Relaxed point defects in Fe7Rh6 (R-3)

Each is one defect in a periodic cell, named by the atoms that it adds and removes. Nearby atoms may have rearranged, and its site needn't be the most stable one. Unless it was free, the lattice is the bulk crystal's, which may come from another functional.

One interstitial H atom (Fe14HRh12, net moment 57.5 μB), relaxed in r2SCAN with the lattice free:
27
Lattice="-0.0428 -0.015 5.1877 -0.0812 -8.7781 6.9424 7.6105 4.38 6.8412" pbc="T T T"
Rh 2.312 0.666 3.414
Fe 1.645 -1.632 4.346
Rh 1.079 -4.037 5.2
Fe 2.259 0.648 5.996
Fe 0.529 -6.435 6.056
Rh 4.635 1.358 6.847
Rh 1.677 -1.693 6.912
Fe 4.044 -1.03 7.723
Fe 1.046 -4.051 7.768
Rh 0.5 -6.41 8.617
Rh 3.289 -3.401 8.757
Fe 4.614 1.347 9.444
Fe -0.103 -8.782 9.479
Fe 2.82 -5.763 9.52
Rh 4.014 -1.023 10.315
Rh 6.959 2.051 10.277
Fe 6.371 -0.297 11.125
Fe 3.419 -3.376 11.288
Rh 5.9 -2.653 11.889
Rh 2.808 -5.742 12.109
Fe 5.189 -5.023 12.944
H 4.594 -3.057 12.941
Fe 6.938 2.078 12.859
Fe 7.507 -4.372 13.749
Rh 6.345 -0.34 13.726
Fe 5.769 -2.734 14.536
Rh 5.129 -5.06 15.526
